Relaxed structures: Fm-3m PbSe(111) on R-3m Bi2GeTe4(0001)

2 cells of PbSe(111) on 2 of Bi2GeTe4(0001), with [1-10] along [1-210]; the film is strained by −0.3% and −0.3% in the plane and +0.4% along its normal. The learned potential PET-MAD placed the film on the substrate, for up to three pairs of terminations. DFT then relaxed up to 6 Å on each side of the interface, with the rest of the substrate held and the rest of the film rigid, and the same atoms of each slab alone.

The interface (8 Bi, 4 Ge, 14 Pb, 14 Se and 16 Te atoms), relaxed in r2SCAN+rVV10:
56
Lattice="4.3326 0 0 0 7.5043 0 0 0 64.8" pbc="T T F"
Te 2.169 1.252 6.535
Te 0.003 5.005 6.535
Bi 0.006 0.002 8.278
Bi 2.172 3.754 8.278
Te 0.002 2.503 10.386
Te 2.168 6.255 10.386
Ge 2.166 1.251 12.023
Ge 0 5.003 12.023
Te 0 0 13.67
Te 2.166 3.752 13.67
Bi 0 2.501 15.763
Bi 2.166 6.254 15.763
Te 2.166 1.251 17.508
Te 0 5.003 17.508
Te 0 0 20.63
Te 2.166 3.752 20.63
Bi 0 2.501 22.375
Bi 2.166 6.254 22.375
Te 2.166 1.251 24.468
Te 0 5.003 24.468
Ge 0 0 26.115
Ge 2.166 3.752 26.115
Te 4.33 2.519 27.768
Te 2.164 6.245 27.786
Bi 2.162 1.279 29.805
Bi 4.33 4.998 29.925
Te 4.326 0.055 31.589
Te 2.164 3.715 31.654
Pb 2.15 6.376 34.023
Se 4.316 5.024 35.349
Se 2.147 1.279 35.391
Pb 4.313 0.106 37.076
Pb 2.147 3.786 37.233
Se 4.314 2.549 38.926
Se 2.147 6.242 38.961
Pb 2.147 1.278 40.714
Pb 4.313 5.03 40.714
Se 4.313 0.027 42.495
Se 2.147 3.779 42.495
Pb 4.313 2.528 44.276
Pb 2.147 6.281 44.276
Se 2.147 1.278 46.057
Se 4.313 5.03 46.057
Pb 4.313 0.027 47.839
Pb 2.147 3.779 47.839
Se 4.313 2.528 49.62
Se 2.147 6.281 49.62
Pb 2.147 1.278 51.401
Pb 4.313 5.03 51.401
Se 4.316 0.087 53.145
Se 2.15 3.723 53.218
Pb 4.318 2.516 54.907
Pb 2.151 6.224 55.05
Se 4.319 5.103 56.728
Se 2.152 1.184 56.859
Pb 4.318 7.406 58.233

The strained slab of Fm-3m PbSe(111) alone (14 Pb and 14 Se atoms), relaxed in r2SCAN+rVV10:
28
Lattice="4.3326 0 0 0 7.5043 0 0 0 38.4" pbc="T T F"
Pb 2.14 6.409 7.101
Se 4.307 5.082 8.424
Se 2.14 1.24 8.548
Pb 4.306 0.093 10.22
Pb 2.14 3.794 10.381
Se 4.305 2.558 12.049
Se 2.14 6.238 12.11
Pb 2.139 1.277 13.861
Pb 4.305 5.029 13.861
Se 4.305 0.026 15.642
Se 2.139 3.778 15.642
Pb 4.305 2.527 17.423
Pb 2.139 6.28 17.423
Se 2.139 1.277 19.204
Se 4.305 5.029 19.204
Pb 4.305 0.026 20.986
Pb 2.139 3.778 20.986
Se 4.305 2.527 22.767
Se 2.139 6.28 22.767
Pb 2.139 1.277 24.548
Pb 4.305 5.029 24.548
Se 4.307 0.086 26.293
Se 2.141 3.722 26.365
Pb 4.309 2.515 28.054
Pb 2.142 6.223 28.197
Se 4.31 5.103 29.875
Se 2.144 1.183 30.006
Pb 4.31 7.405 31.38
